Relaxed surfaces of Pt2Re (P63/mmc)

Miller indices refer to the conventional cell with roughly a = 2.8 Å, c = 13.6 Å. A slab's termination, or an adsorbate's site, needn't be the most stable one. Unless it was free, the lattice is the bulk crystal's, which may come from another functional.

A (0001) slab (4 Pt and 2 Re atoms), relaxed in r2SCAN:
6
Lattice="2.7877 0 0 -1.3938 2.4142 0 0 0 25.5248" pbc="T T F"
Pt 0 1.609 7.257
Re 0 0 9.418
Pt 0 1.609 11.556
Pt 1.394 0.805 13.968
Re 0 0 16.107
Pt 1.394 0.805 18.267

A (10-10) slab (20 Pt and 10 Re atoms), relaxed in r2SCAN:
30
Lattice="2.7877 0 0 0 13.3961 0 0 0 26.5909" pbc="T T F"
Re 0 3.349 7.574
Pt 1.394 1.157 8.135
Pt 1.394 5.541 8.135
Pt 0 7.944 8.741
Pt 0 12.15 8.741
Re 1.394 10.047 9.6
Re 1.394 3.349 9.729
Pt 0 1.214 10.623
Pt 0 5.484 10.623
Pt 1.394 7.868 11.143
Pt 1.394 12.226 11.143
Re 0 10.047 11.913
Re 0 3.349 12.232
Pt 1.394 1.216 13.039
Pt 1.394 5.482 13.039
Pt 0 7.914 13.552
Pt 0 12.18 13.552
Re 1.394 10.047 14.359
Re 1.394 3.349 14.678
Pt 0 1.17 15.448
Pt 0 5.528 15.448
Pt 1.394 7.912 15.968
Pt 1.394 12.182 15.968
Re 0 10.047 16.862
Re 0 3.349 16.991
Pt 1.394 1.246 17.85
Pt 1.394 5.452 17.85
Pt 0 7.855 18.456
Pt 0 12.239 18.456
Re 1.394 10.047 19.017

A (10-11) slab (20 Pt and 10 Re atoms), relaxed in r2SCAN:
30
Lattice="2.7877 0 0 1.3938 13.6119 0 0 0 25.2116" pbc="T T F"
Pt 1.394 8.005 7.337
Re 2.788 3.247 7.51
Pt 1.394 0.951 7.664
Pt 1.394 12.109 7.979
Pt 1.394 5.385 8.089
Re 2.788 9.894 8.48
Re 1.394 2.84 9.589
Pt 2.788 7.406 9.629
Pt 2.788 0.586 10.127
Pt 2.788 11.744 10.369
Pt 2.788 4.793 10.785
Re 1.394 9.451 10.753
Pt 1.394 7.039 12.003
Re 2.788 2.442 12.073
Pt 1.394 0.194 12.49
Pt 1.394 11.278 12.721
Re 2.788 9.029 13.139
Pt 1.394 4.432 13.209
Pt 2.788 6.678 14.426
Re 1.394 2.02 14.459
Pt 1.394 13.339 14.843
Pt 2.788 10.885 15.085
Pt 2.788 4.065 15.583
Re 1.394 8.631 15.623
Re 2.788 1.577 16.732
Pt 1.394 6.086 17.123
Pt 2.788 12.974 17.232
Pt 1.394 10.52 17.548
Re 2.788 8.224 17.702
Pt 1.394 3.466 17.874

A (10-12) slab (20 Pt and 10 Re atoms), relaxed in r2SCAN:
30
Lattice="2.7877 0 0 0 14.2397 0 0 0 25.8758" pbc="T T F"
Pt 1.394 2.202 6.936
Pt 1.394 8.654 7.635
Pt 1.394 6.113 8.108
Re 0 3.955 8.187
Pt 1.394 11.766 9.512
Pt 0 14.204 9.519
Re 1.394 2.233 9.584
Re 0 9.523 9.572
Pt 0 6.857 10.347
Pt 0 4.13 10.893
Re 1.394 8.614 11.746
Re 0 1.524 11.769
Pt 0 10.952 11.778
Pt 1.394 13.471 11.855
Pt 1.394 6.042 12.649
Pt 1.394 3.286 13.227
Pt 1.394 10.097 14.021
Re 1.394 0.714 14.13
Re 0 7.804 14.107
Pt 0 12.615 14.098
Pt 0 5.198 14.983
Pt 0 2.471 15.529
Re 1.394 7.095 16.292
Re 0 14.045 16.304
Pt 0 9.364 16.357
Pt 1.394 11.802 16.364
Re 0 5.373 17.689
Pt 1.394 3.215 17.768
Pt 1.394 0.674 18.241
Pt 1.394 7.126 18.94
